Relaxed structures from a DFT study of a vacancy of O in HfO2 (P21/c)

They can include metastable forms and reference structures, such as a clean host or a free molecule. Learned potentials proposed many of the starting structures, and made any amorphous part.

A periodic cell (Hf48O95, charge +2), relaxed in HSE06:
143
Lattice="-4.2463 10.3485 -5.2284 4.2463 10.3485 5.2284 11.134 -5.1742 -5.2284" pbc="T T T"
Hf 7.776 7.56 -8.924
O 6.213 6.425 -7.966
O 6.694 3.916 -7.731
O 6.674 9.085 -7.73
O 3.401 6.862 -7.069
O 8.536 6.883 -7.053
O 8.524 1.703 -7.035
Hf 5.122 2.811 -6.758
Hf -0.033 7.98 -6.752
Hf 5.106 7.97 -6.755
Hf 7.317 0.208 -6.309
Hf 2.217 5.395 -6.316
Hf 7.345 5.392 -6.32
Hf 2.208 10.561 -6.314
Hf 7.353 10.556 -6.319
O 9.036 -0.896 -6.037
O 3.921 4.281 -6.012
O 9.065 4.308 -6.027
O 3.91 9.443 -6.006
O -1.247 9.46 -6.023
O 9.069 9.491 -6.033
O 10.891 -3.848 -5.356
O 5.788 11.684 -5.362
O 5.759 1.339 -5.336
O 10.845 1.293 -5.346
O 0.637 6.504 -5.342
O 5.776 6.519 -5.344
O 10.939 6.485 -5.336
O 0.643 11.681 -5.332
O 10.918 11.655 -5.293
O 6.253 3.855 -5.112
O 1.089 9.025 -5.114
O 6.264 9.045 -5.127
O 2.981 6.091 -4.458
O -2.174 11.247 -4.46
O 8.132 11.277 -4.496
O 8.069 0.865 -4.432
O 8.092 6.064 -4.435
O 2.97 11.25 -4.446
Hf 9.746 -0.275 -4.16
Hf 9.804 15.318 -4.151
Hf 4.687 4.978 -4.147
Hf 9.784 4.965 -4.14
Hf -0.458 10.143 -4.142
Hf 4.673 10.146 -4.147
Hf 9.802 10.113 -4.123
Hf 11.807 2.273 -3.745
Hf 6.893 2.372 -3.701
Hf 12.035 7.535 -3.682
Hf 1.777 7.553 -3.703
Hf 6.9 7.555 -3.702
Hf 1.767 12.711 -3.691
Hf 6.914 12.734 -3.721
Hf 12.045 12.709 -3.668
O 8.594 -1.735 -3.409
O 3.499 3.512 -3.373
O 8.629 3.455 -3.409
O -1.64 8.649 -3.402
O 8.605 8.652 -3.402
O 3.474 13.821 -3.398
O 8.63 13.824 -3.429
O -1.66 13.853 -3.391
O 3.449 8.713 -3.346
O 10.414 1.214 -2.741
O 5.324 1.264 -2.721
O 0.205 6.446 -2.725
O 5.327 6.443 -2.725
O 10.457 6.411 -2.72
O 0.2 11.608 -2.722
O 5.347 11.615 -2.742
O 10.459 11.587 -2.716
O 5.301 16.787 -2.726
O 5.779 -1.262 -2.501
O 0.685 3.942 -2.503
O 5.817 3.925 -2.49
O 10.958 3.882 -2.518
O 0.677 9.1 -2.485
O 5.803 9.094 -2.515
O 10.938 9.066 -2.498
O 0.682 14.26 -2.491
O 5.811 14.276 -2.518
O 12.797 1.793 -1.955
O 2.545 6.848 -1.86
O 7.674 12.049 -1.859
O 2.542 1.713 -1.809
O 7.645 1.701 -1.82
O 7.646 6.879 -1.821
O 12.776 6.885 -1.808
O 2.55 11.991 -1.788
O 2.465 17.261 -1.814
Hf 4.245 13.167 -1.559
Hf -0.891 2.807 -1.536
Hf 4.25 2.817 -1.502
Hf 9.329 2.814 -1.509
Hf -0.908 7.979 -1.541
Hf 4.235 7.97 -1.527
Hf 9.365 7.96 -1.52
Hf -0.886 13.145 -1.525
Hf 1.329 0.243 -1.076
Hf 1.342 5.402 -1.097
Hf 6.454 5.398 -1.085
Hf 11.596 5.375 -1.093
Hf 1.331 10.527 -1.063
Hf 6.515 10.557 -1.124
Hf 1.356 15.708 -1.076
O 13.319 4.268 -0.866
O 3.028 4.297 -0.761
O 8.159 4.296 -0.785
O 8.191 9.467 -0.797
O 3.062 14.645 -0.807
O 2.971 9.307 -0.588
O 4.882 6.517 -0.102
O 10.012 6.495 -0.111
O 4.9 11.683 -0.136
O 0.232 3.844 0.112
O 5.351 3.852 0.134
O 10.484 3.851 0.103
O 0.226 8.974 0.128
O 5.407 9.046 0.085
O 10.482 9.014 0.121
O 0.234 14.178 0.125
O 5.374 14.186 0.105
O 0.255 19.35 0.11
O 12.333 6.036 0.778
O 7.195 6.069 0.804
O 2.102 6.197 0.765
O 7.208 11.256 0.773
O 2.088 16.386 0.808
O 2.07 11.105 0.895
Hf 3.925 10.305 0.985
Hf 3.776 4.971 1.097
Hf 8.916 4.967 1.089
Hf 8.914 10.14 1.098
Hf 3.809 15.31 1.087
Hf 6.001 7.54 1.516
Hf 11.127 7.527 1.523
Hf 6.079 12.771 1.541
O 7.668 8.686 1.841
O 2.633 13.776 1.79
O 4.408 6.432 2.528
O 4.511 11.64 2.497
O 4.558 9.058 2.596
Hf 3.386 7.875 3.847

A periodic cell (Hf48O95, charge +1, net moment 1 μB), relaxed in HSE06:
143
Lattice="-4.2463 10.3485 -5.2284 4.2463 10.3485 5.2284 11.134 -5.1742 -5.2284" pbc="T T T"
Hf 7.78 7.554 -8.927
O 6.212 6.428 -7.964
O 6.689 3.918 -7.729
O 6.679 9.093 -7.727
O 3.402 6.872 -7.06
O 8.526 1.709 -7.041
O 8.531 6.884 -7.05
Hf 5.117 2.806 -6.758
Hf -0.022 7.979 -6.754
Hf 5.111 7.974 -6.756
Hf 7.331 0.214 -6.313
Hf 2.216 5.392 -6.318
Hf 7.344 5.391 -6.318
Hf 2.212 10.563 -6.315
Hf 7.348 10.563 -6.316
O 9.052 -0.877 -6.03
O 3.925 4.288 -6.021
O 9.064 4.302 -6.024
O -1.225 9.464 -6.025
O 3.919 9.455 -6.014
O 9.06 9.479 -6.027
O 5.776 11.681 -5.35
O 10.894 -3.842 -5.35
O 5.765 1.335 -5.341
O 10.885 1.321 -5.339
O 0.639 6.501 -5.344
O 5.773 6.511 -5.346
O 10.917 6.499 -5.339
O 0.642 11.678 -5.338
O 10.9 11.672 -5.329
O 6.248 3.849 -5.113
O 1.102 9.02 -5.114
O 6.252 9.03 -5.117
O 8.104 11.248 -4.458
O 8.081 0.877 -4.433
O 2.969 6.071 -4.448
O 8.09 6.06 -4.435
O -2.172 11.237 -4.445
O 2.964 11.239 -4.439
Hf 9.779 -0.236 -4.148
Hf 4.678 4.967 -4.145
Hf 9.794 4.963 -4.139
Hf -0.458 10.139 -4.142
Hf 4.673 10.138 -4.143
Hf 9.8 10.125 -4.133
Hf 9.805 15.314 -4.148
Hf 11.94 2.333 -3.715
Hf 6.898 2.373 -3.7
Hf 1.775 7.549 -3.703
Hf 12.03 7.544 -3.69
Hf 6.901 7.55 -3.702
Hf 1.771 12.714 -3.695
Hf 6.906 12.726 -3.708
Hf 12.036 12.718 -3.687
O 8.607 -1.717 -3.412
O 3.49 3.488 -3.392
O 8.619 3.466 -3.406
O -1.639 8.645 -3.405
O 8.61 8.647 -3.405
O 3.468 8.676 -3.377
O -1.65 13.838 -3.4
O 3.481 13.816 -3.399
O 8.624 13.817 -3.425
O 10.453 1.247 -2.737
O 5.327 1.26 -2.726
O 0.202 6.44 -2.727
O 5.329 6.435 -2.73
O 10.456 6.423 -2.725
O 0.2 11.608 -2.726
O 5.335 11.608 -2.728
O 10.459 11.598 -2.725
O 5.317 16.783 -2.729
O 5.793 -1.259 -2.501
O 0.682 3.934 -2.501
O 5.809 3.92 -2.495
O 10.945 3.905 -2.506
O 0.678 9.097 -2.49
O 5.802 9.092 -2.501
O 10.935 9.082 -2.498
O 0.68 14.268 -2.496
O 5.807 14.269 -2.507
O 12.784 1.744 -1.875
O 2.528 1.708 -1.815
O 7.649 1.701 -1.821
O 2.534 6.861 -1.844
O 7.647 6.879 -1.82
O 12.769 6.897 -1.807
O 2.531 12.023 -1.799
O 7.656 12.052 -1.834
O 2.493 17.246 -1.816
Hf -0.893 2.809 -1.529
Hf 4.239 2.808 -1.516
Hf 9.349 2.808 -1.519
Hf -0.898 7.977 -1.531
Hf 4.234 7.969 -1.525
Hf 9.362 7.969 -1.523
Hf -0.89 13.15 -1.526
Hf 4.234 13.154 -1.539
Hf 1.325 0.225 -1.085
Hf 1.338 5.398 -1.091
Hf 6.461 5.39 -1.089
Hf 11.594 5.385 -1.094
Hf 1.328 10.544 -1.071
Hf 6.483 10.559 -1.1
Hf 1.343 15.726 -1.082
O 3.037 4.293 -0.776
O 8.169 4.291 -0.787
O 13.32 4.292 -0.849
O 8.178 9.467 -0.794
O 3.052 14.645 -0.801
O 3.004 9.384 -0.688
O 4.893 6.504 -0.114
O 10.016 6.501 -0.113
O 4.87 11.657 -0.11
O 0.238 3.848 0.116
O 5.36 3.844 0.123
O 10.492 3.847 0.109
O 0.239 9.002 0.128
O 5.379 9.023 0.108
O 10.486 9.018 0.118
O 0.236 14.188 0.12
O 5.366 14.179 0.108
O 0.247 19.36 0.114
O 12.334 6.042 0.786
O 2.109 6.137 0.778
O 7.204 6.059 0.8
O 7.203 11.242 0.785
O 2.08 16.394 0.802
O 2.067 11.157 0.858
Hf 3.79 4.963 1.09
Hf 8.921 4.96 1.089
Hf 8.917 10.137 1.092
Hf 3.856 10.21 1.052
Hf 3.799 15.31 1.086
Hf 6.017 7.538 1.519
Hf 11.141 7.537 1.523
Hf 6.045 12.743 1.537
O 7.703 8.663 1.83
O 2.62 13.797 1.804
O 4.43 6.44 2.504
O 4.472 11.63 2.5
O 4.759 9.098 2.677
Hf 3.369 7.929 3.763

A periodic cell (Hf48O95), relaxed in HSE06:
143
Lattice="-4.2463 10.3485 -5.2284 4.2463 10.3485 5.2284 11.134 -5.1742 -5.2284" pbc="T T T"
Hf 7.781 7.551 -8.93
O 6.212 6.432 -7.958
O 6.685 3.92 -7.727
O 6.684 9.09 -7.726
O 3.401 6.879 -7.05
O 8.532 6.878 -7.054
O 8.512 1.714 -7.041
Hf 5.114 2.804 -6.757
Hf 5.114 7.974 -6.753
Hf -0.017 7.977 -6.75
Hf 7.337 0.217 -6.316
Hf 2.214 5.39 -6.316
Hf 7.349 5.392 -6.311
Hf 2.212 10.563 -6.31
Hf 7.341 10.562 -6.314
O 9.062 -0.866 -6.026
O 3.926 4.294 -6.024
O 9.073 4.298 -6.02
O -1.199 9.472 -6.023
O 3.924 9.464 -6.019
O 9.056 9.467 -6.026
O 10.898 -3.836 -5.343
O 5.767 1.331 -5.343
O 10.923 1.383 -5.334
O 0.643 6.506 -5.342
O 5.764 6.502 -5.346
O 10.9 6.482 -5.342
O 0.643 11.681 -5.344
O 5.768 11.678 -5.345
O 10.895 11.678 -5.345
O 6.246 3.843 -5.114
O 1.111 9.02 -5.092
O 6.244 9.015 -5.113
O 8.085 0.881 -4.431
O 2.96 6.059 -4.435
O 8.087 6.061 -4.446
O -2.167 11.234 -4.437
O 2.96 11.229 -4.43
O 8.085 11.225 -4.432
Hf 9.793 -0.216 -4.137
Hf 9.813 4.942 -4.139
Hf 4.673 4.959 -4.143
Hf -0.463 10.135 -4.134
Hf 4.673 10.132 -4.14
Hf 9.801 10.132 -4.142
Hf 9.801 15.31 -4.141
Hf 6.897 2.372 -3.701
Hf 12.014 2.375 -3.706
Hf 1.773 7.541 -3.692
Hf 6.906 7.541 -3.704
Hf 12.028 7.541 -3.698
Hf 1.774 12.724 -3.704
Hf 6.901 12.72 -3.705
Hf 12.027 12.723 -3.7
O 8.614 -1.704 -3.409
O 3.487 3.467 -3.411
O 8.609 3.466 -3.407
O -1.643 8.647 -3.413
O 3.481 8.647 -3.401
O 8.615 8.642 -3.408
O -1.637 13.815 -3.407
O 3.489 13.816 -3.411
O 8.614 13.817 -3.413
O 5.329 1.254 -2.729
O 10.451 1.253 -2.73
O 0.205 6.424 -2.726
O 5.331 6.43 -2.73
O 10.462 6.434 -2.723
O 0.205 11.605 -2.732
O 5.329 11.606 -2.731
O 10.45 11.605 -2.732
O 5.327 16.779 -2.729
O 5.802 -1.259 -2.49
O 0.681 3.915 -2.498
O 5.804 3.917 -2.499
O 10.941 3.921 -2.534
O 5.803 9.093 -2.498
O 10.933 9.094 -2.498
O 0.678 14.266 -2.498
O 5.808 14.267 -2.505
O 0.671 9.085 -2.446
O 2.52 1.705 -1.821
O 7.645 1.705 -1.815
O 12.761 1.716 -1.813
O 2.531 6.871 -1.823
O 7.649 6.878 -1.821
O 12.777 6.887 -1.815
O 2.518 12.064 -1.817
O 7.646 12.057 -1.821
O 2.517 17.23 -1.817
Hf -0.891 2.808 -1.527
Hf 4.232 2.8 -1.528
Hf 9.358 2.799 -1.535
Hf -0.901 7.979 -1.511
Hf 4.236 7.976 -1.526
Hf 9.361 7.975 -1.528
Hf -0.891 13.146 -1.527
Hf 4.236 13.154 -1.529
Hf 1.332 0.216 -1.088
Hf 1.341 5.393 -1.085
Hf 6.461 5.388 -1.088
Hf 11.59 5.393 -1.09
Hf 1.339 10.569 -1.088
Hf 6.461 10.565 -1.088
Hf 1.333 15.737 -1.086
O 3.047 4.291 -0.795
O 8.175 4.291 -0.796
O 13.302 4.3 -0.799
O 3.033 9.454 -0.785
O 8.173 9.467 -0.794
O 3.049 14.646 -0.796
O 4.892 6.504 -0.115
O 10.016 6.504 -0.113
O 4.886 11.678 -0.117
O 5.365 3.844 0.114
O 10.496 3.842 0.1
O 0.236 3.857 0.118
O 5.362 9.018 0.114
O 10.49 9.017 0.119
O 0.236 14.181 0.115
O 5.365 14.192 0.113
O 0.235 19.368 0.114
O 2.082 6.052 0.797
O 7.208 6.054 0.795
O 12.333 6.057 0.792
O 2.079 11.226 0.798
O 7.205 11.228 0.794
O 2.077 16.401 0.799
Hf 3.792 4.96 1.088
Hf 8.921 4.959 1.083
Hf 3.791 10.129 1.089
Hf 8.917 10.132 1.088
Hf 3.793 15.308 1.089
Hf 6.02 7.545 1.527
Hf 11.144 7.545 1.529
Hf 6.019 12.72 1.527
O 2.598 8.642 1.814
O 7.732 8.641 1.822
O 2.608 13.815 1.819
O 4.447 6.431 2.499
O 4.448 11.604 2.499
O 4.92 9.091 2.728
Hf 3.345 7.975 3.698

A periodic cell (Hf48O95, charge +2), relaxed in DD-r2SCAN (22% exact exchange):
143
Lattice="-4.2408 10.328 -5.2028 4.2408 10.328 5.2028 11.0645 -5.164 -5.2028" pbc="T T T"
Hf 7.712 7.547 -8.881
O 6.154 6.41 -7.922
O 6.645 3.91 -7.699
O 6.626 9.07 -7.697
O 8.446 1.721 -6.981
O 3.351 6.869 -7.017
O 8.46 6.89 -6.999
Hf 5.08 2.801 -6.725
Hf 5.064 7.95 -6.722
Hf -0.05 7.959 -6.718
Hf 7.262 0.202 -6.279
Hf 2.188 5.38 -6.286
Hf 7.29 5.377 -6.29
Hf 2.178 10.536 -6.284
Hf 7.3 10.532 -6.288
O 8.992 -0.873 -6.027
O 3.901 4.292 -6.002
O 9.019 4.32 -6.016
O 3.89 9.444 -5.997
O -1.242 9.461 -6.012
O 9.024 9.491 -6.02
O 10.817 -3.839 -5.325
O 5.71 1.337 -5.304
O 10.773 1.291 -5.315
O 0.612 6.491 -5.311
O 5.727 6.507 -5.313
O 10.864 6.473 -5.304
O 10.844 11.632 -5.26
O 0.618 11.658 -5.301
O 5.739 11.662 -5.331
O 6.215 3.844 -5.092
O 1.076 9.004 -5.095
O 6.226 9.022 -5.106
O 8.065 11.233 -4.455
O 8.002 0.841 -4.392
O 8.024 6.029 -4.394
O 2.94 6.058 -4.421
O -2.19 11.203 -4.42
O 2.93 11.208 -4.409
Hf 9.69 -0.27 -4.138
Hf 4.654 4.97 -4.127
Hf 9.726 4.958 -4.119
Hf -0.466 10.125 -4.121
Hf 4.642 10.128 -4.128
Hf 9.745 10.094 -4.102
Hf 9.746 15.29 -4.129
Hf 11.74 2.273 -3.725
Hf 6.848 2.369 -3.683
Hf 1.756 7.539 -3.686
Hf 6.854 7.542 -3.684
Hf 11.965 7.522 -3.664
Hf 1.747 12.687 -3.674
Hf 6.868 12.711 -3.702
Hf 11.975 12.686 -3.65
O 8.56 -1.755 -3.413
O 8.593 3.425 -3.412
O 3.486 3.482 -3.376
O -1.626 8.609 -3.404
O 8.569 8.612 -3.404
O -1.648 13.807 -3.39
O 3.461 13.771 -3.398
O 8.595 13.773 -3.431
O 3.437 8.677 -3.348
O 10.351 1.212 -2.722
O 5.284 1.257 -2.702
O 0.189 6.429 -2.707
O 5.287 6.426 -2.708
O 10.392 6.395 -2.702
O 0.185 11.582 -2.703
O 5.307 11.588 -2.724
O 10.394 11.561 -2.697
O 5.262 16.75 -2.708
O 5.752 -1.26 -2.494
O 0.681 3.934 -2.496
O 5.788 3.918 -2.483
O 10.901 3.877 -2.508
O 10.885 9.049 -2.491
O 0.674 9.082 -2.478
O 5.774 9.077 -2.506
O 0.679 14.233 -2.483
O 5.782 14.248 -2.509
O 12.721 1.799 -1.932
O 2.509 1.727 -1.783
O 7.588 1.717 -1.793
O 2.516 6.849 -1.839
O 7.589 6.885 -1.793
O 12.694 6.892 -1.779
O 2.521 11.982 -1.76
O 7.616 12.046 -1.829
O 2.431 17.248 -1.784
Hf -0.888 2.797 -1.528
Hf 4.225 2.806 -1.495
Hf 9.281 2.804 -1.501
Hf 4.213 7.949 -1.52
Hf 9.316 7.939 -1.513
Hf -0.906 7.958 -1.532
Hf -0.884 13.116 -1.516
Hf 4.222 13.136 -1.55
Hf 1.316 0.235 -1.073
Hf 1.331 5.387 -1.093
Hf 6.418 5.382 -1.08
Hf 11.536 5.36 -1.088
Hf 1.317 10.5 -1.057
Hf 6.478 10.533 -1.118
Hf 1.344 15.673 -1.071
O 13.265 4.276 -0.878
O 3.025 4.304 -0.773
O 8.132 4.307 -0.799
O 8.165 9.469 -0.812
O 3.059 14.637 -0.821
O 2.961 9.299 -0.597
O 4.853 6.504 -0.097
O 9.957 6.483 -0.105
O 4.869 11.661 -0.129
O 0.24 3.835 0.107
O 5.333 3.84 0.128
O 10.44 3.84 0.098
O 0.229 8.953 0.122
O 5.384 9.025 0.083
O 10.438 8.992 0.116
O 0.241 14.147 0.12
O 5.355 14.155 0.099
O 0.262 19.309 0.106
O 7.148 6.035 0.82
O 12.262 6.002 0.792
O 2.09 6.174 0.773
O 7.161 11.211 0.788
O 2.066 16.33 0.824
O 2.046 11.058 0.914
Hf 3.904 10.282 0.987
Hf 3.765 4.962 1.091
Hf 8.877 4.959 1.085
Hf 8.877 10.121 1.092
Hf 3.795 15.281 1.082
Hf 5.975 7.528 1.51
Hf 11.077 7.515 1.515
Hf 6.051 12.746 1.533
O 7.652 8.645 1.814
O 2.642 13.723 1.761
O 4.387 6.417 2.52
O 4.488 11.612 2.491
O 4.559 9.037 2.585
Hf 3.382 7.856 3.83

A periodic cell (Hf48O95, charge +1, net moment 1 μB), relaxed in DD-r2SCAN (22% exact exchange):
143
Lattice="-4.2408 10.328 -5.2028 4.2408 10.328 5.2028 11.0645 -5.164 -5.2028" pbc="T T T"
Hf 7.715 7.541 -8.884
O 6.153 6.414 -7.919
O 6.64 3.912 -7.696
O 6.63 9.078 -7.694
O 8.449 1.726 -6.987
O 3.351 6.879 -7.007
O 8.455 6.89 -6.997
Hf 5.075 2.796 -6.724
Hf -0.04 7.959 -6.72
Hf 5.068 7.955 -6.723
Hf 7.276 0.21 -6.282
Hf 2.185 5.378 -6.287
Hf 7.288 5.377 -6.287
Hf 2.181 10.538 -6.284
Hf 7.293 10.539 -6.285
O 9.006 -0.855 -6.019
O 3.903 4.299 -6.009
O 9.016 4.314 -6.012
O -1.222 9.465 -6.013
O 3.897 9.456 -6.004
O 9.013 9.48 -6.014
O 10.819 -3.833 -5.318
O 5.715 1.334 -5.309
O 10.812 1.321 -5.307
O 0.614 6.49 -5.312
O 5.723 6.5 -5.314
O 10.841 6.488 -5.307
O 0.617 11.657 -5.307
O 5.727 11.66 -5.319
O 10.826 11.651 -5.296
O 6.21 3.839 -5.093
O 1.089 9 -5.094
O 6.214 9.009 -5.097
O 8.015 0.855 -4.393
O 2.927 6.039 -4.409
O 8.023 6.027 -4.394
O -2.188 11.195 -4.405
O 2.923 11.196 -4.4
O 8.038 11.206 -4.418
Hf 9.722 -0.231 -4.127
Hf 4.645 4.96 -4.125
Hf 9.735 4.956 -4.117
Hf -0.467 10.121 -4.121
Hf 4.641 10.121 -4.123
Hf 9.742 10.107 -4.112
Hf 9.746 15.286 -4.126
Hf 11.874 2.334 -3.695
Hf 6.852 2.371 -3.683
Hf 1.753 7.536 -3.685
Hf 6.855 7.538 -3.684
Hf 11.959 7.532 -3.672
Hf 1.75 12.692 -3.677
Hf 6.86 12.704 -3.689
Hf 11.965 12.696 -3.668
O 8.571 -1.735 -3.414
O 8.582 3.438 -3.408
O 3.477 3.46 -3.394
O -1.626 8.606 -3.406
O 3.456 8.639 -3.379
O 8.573 8.609 -3.406
O -1.638 13.792 -3.4
O 3.468 13.768 -3.399
O 8.586 13.769 -3.425
O 10.39 1.245 -2.718
O 5.286 1.255 -2.707
O 0.187 6.423 -2.708
O 5.289 6.419 -2.712
O 10.391 6.409 -2.706
O 0.184 11.582 -2.707
O 5.294 11.582 -2.709
O 10.393 11.573 -2.706
O 5.277 16.747 -2.71
O 5.765 -1.255 -2.493
O 0.677 3.926 -2.493
O 5.78 3.914 -2.488
O 10.889 3.9 -2.497
O 0.674 9.08 -2.483
O 5.773 9.075 -2.493
O 10.881 9.066 -2.491
O 0.676 14.241 -2.488
O 5.777 14.242 -2.499
O 2.495 1.723 -1.788
O 7.593 1.718 -1.794
O 12.706 1.755 -1.849
O 2.503 6.865 -1.819
O 7.59 6.885 -1.792
O 12.688 6.902 -1.78
O 2.5 12.017 -1.772
O 7.599 12.048 -1.806
O 2.461 17.232 -1.788
Hf -0.891 2.8 -1.521
Hf 4.215 2.798 -1.508
Hf 9.3 2.799 -1.511
Hf 4.211 7.949 -1.519
Hf -0.897 7.958 -1.522
Hf 9.313 7.95 -1.515
Hf -0.889 13.121 -1.517
Hf 4.211 13.124 -1.529
Hf 1.314 0.22 -1.08
Hf 1.327 5.383 -1.086
Hf 6.425 5.375 -1.083
Hf 11.532 5.372 -1.088
Hf 1.315 10.521 -1.066
Hf 6.445 10.535 -1.093
Hf 1.331 15.692 -1.076
O 13.266 4.302 -0.859
O 3.034 4.302 -0.789
O 8.141 4.303 -0.801
O 8.15 9.468 -0.808
O 3.049 14.636 -0.814
O 2.998 9.383 -0.703
O 4.863 6.493 -0.109
O 9.96 6.49 -0.107
O 4.839 11.636 -0.103
O 0.245 3.839 0.111
O 5.342 3.833 0.118
O 10.447 3.837 0.105
O 0.243 8.982 0.122
O 5.357 9.003 0.105
O 10.442 8.997 0.112
O 5.346 14.149 0.103
O 0.242 14.157 0.115
O 0.252 19.32 0.109
O 7.157 6.026 0.815
O 12.263 6.01 0.8
O 2.092 6.109 0.789
O 7.156 11.199 0.8
O 2.057 16.34 0.817
O 2.043 11.114 0.874
Hf 3.778 4.955 1.084
Hf 8.882 4.953 1.085
Hf 8.879 10.12 1.087
Hf 3.835 10.188 1.052
Hf 3.785 15.281 1.082
Hf 5.99 7.526 1.512
Hf 11.09 7.526 1.516
Hf 6.016 12.719 1.529
O 7.686 8.625 1.804
O 2.627 13.747 1.777
O 4.409 6.425 2.497
O 4.449 11.602 2.494
O 4.754 9.077 2.662
Hf 3.365 7.911 3.746

A periodic cell (Hf48O95), relaxed in DD-r2SCAN (22% exact exchange):
143
Lattice="-4.2408 10.328 -5.2028 4.2408 10.328 5.2028 11.0645 -5.164 -5.2028" pbc="T T T"
Hf 7.715 7.539 -8.886
O 6.152 6.418 -7.913
O 6.637 3.914 -7.694
O 6.636 9.075 -7.693
O 8.435 1.732 -6.987
O 3.35 6.886 -6.997
O 8.455 6.885 -7
Hf 5.071 2.795 -6.723
Hf -0.034 7.958 -6.716
Hf 5.071 7.955 -6.719
Hf 7.281 0.214 -6.285
Hf 2.183 5.377 -6.285
Hf 7.293 5.378 -6.28
Hf 2.181 10.539 -6.278
Hf 7.285 10.538 -6.284
O 9.015 -0.843 -6.015
O 3.904 4.306 -6.012
O 9.026 4.31 -6.009
O -1.196 9.474 -6.011
O 3.902 9.466 -6.008
O 9.009 9.469 -6.014
O 10.823 -3.827 -5.311
O 5.717 1.33 -5.311
O 10.846 1.379 -5.302
O 0.617 6.495 -5.309
O 5.714 6.492 -5.314
O 10.826 6.474 -5.31
O 0.617 11.659 -5.311
O 5.718 11.657 -5.313
O 10.82 11.657 -5.313
O 6.207 3.834 -5.093
O 1.098 9 -5.071
O 6.205 8.995 -5.093
O 8.019 0.859 -4.391
O 2.918 6.026 -4.394
O 8.02 6.029 -4.406
O -2.184 11.19 -4.396
O 2.918 11.186 -4.389
O 8.018 11.182 -4.392
Hf 9.736 -0.212 -4.116
Hf 9.756 4.936 -4.119
Hf 4.64 4.953 -4.121
Hf -0.471 10.117 -4.112
Hf 4.64 10.115 -4.119
Hf 9.742 10.116 -4.121
Hf 9.743 15.283 -4.12
Hf 6.851 2.37 -3.682
Hf 11.943 2.374 -3.689
Hf 1.751 7.53 -3.673
Hf 6.86 7.529 -3.686
Hf 11.957 7.531 -3.68
Hf 1.753 12.702 -3.685
Hf 6.855 12.699 -3.687
Hf 11.956 12.701 -3.681
O 8.577 -1.721 -3.411
O 3.474 3.44 -3.411
O 8.57 3.44 -3.407
O -1.63 8.608 -3.414
O 3.469 8.61 -3.402
O 8.578 8.604 -3.409
O -1.624 13.766 -3.409
O 3.477 13.768 -3.412
O 8.577 13.769 -3.414
O 5.288 1.25 -2.709
O 10.385 1.249 -2.711
O 0.189 6.409 -2.706
O 5.291 6.416 -2.711
O 10.397 6.419 -2.704
O 0.19 11.58 -2.712
O 5.289 11.581 -2.711
O 10.385 11.58 -2.712
O 5.287 16.744 -2.709
O 5.773 -1.254 -2.482
O 0.677 3.91 -2.49
O 5.774 3.911 -2.491
O 10.887 3.915 -2.527
O 5.774 9.077 -2.491
O 10.879 9.078 -2.49
O 0.674 14.24 -2.49
O 5.778 14.241 -2.497
O 0.667 9.068 -2.437
O 2.487 1.723 -1.793
O 7.588 1.722 -1.787
O 12.678 1.734 -1.785
O 2.499 6.878 -1.795
O 7.592 6.885 -1.793
O 12.694 6.895 -1.786
O 2.485 12.06 -1.787
O 7.589 12.053 -1.794
O 2.485 17.217 -1.789
Hf -0.89 2.798 -1.519
Hf 4.209 2.792 -1.519
Hf 9.31 2.791 -1.526
Hf -0.899 7.96 -1.502
Hf 4.213 7.957 -1.518
Hf 9.313 7.956 -1.52
Hf -0.89 13.117 -1.518
Hf 4.213 13.124 -1.52
Hf 1.321 0.212 -1.082
Hf 1.33 5.378 -1.079
Hf 6.425 5.374 -1.082
Hf 11.528 5.379 -1.085
Hf 1.328 10.546 -1.082
Hf 6.425 10.54 -1.083
Hf 1.322 15.703 -1.08
O 3.045 4.304 -0.809
O 8.147 4.303 -0.809
O 13.25 4.313 -0.814
O 3.032 9.457 -0.799
O 8.146 9.469 -0.808
O 3.046 14.638 -0.81
O 4.861 6.494 -0.108
O 9.96 6.494 -0.107
O 4.856 11.657 -0.11
O 0.241 3.846 0.113
O 5.346 3.834 0.11
O 10.452 3.833 0.095
O 5.344 8.998 0.109
O 10.446 8.998 0.114
O 0.241 14.152 0.11
O 5.345 14.162 0.108
O 0.24 19.327 0.109
O 2.059 6.019 0.812
O 7.161 6.022 0.81
O 12.26 6.024 0.807
O 2.055 11.181 0.814
O 7.158 11.185 0.81
O 2.054 16.347 0.814
Hf 3.778 4.954 1.084
Hf 8.883 4.952 1.079
Hf 3.778 10.112 1.085
Hf 8.879 10.115 1.084
Hf 3.779 15.281 1.085
Hf 5.994 7.534 1.52
Hf 11.093 7.534 1.521
Hf 5.993 12.698 1.52
O 2.606 8.603 1.787
O 7.715 8.604 1.796
O 2.616 13.766 1.792
O 4.426 6.416 2.493
O 4.427 11.579 2.493
O 4.911 9.075 2.71
Hf 3.341 7.956 3.681
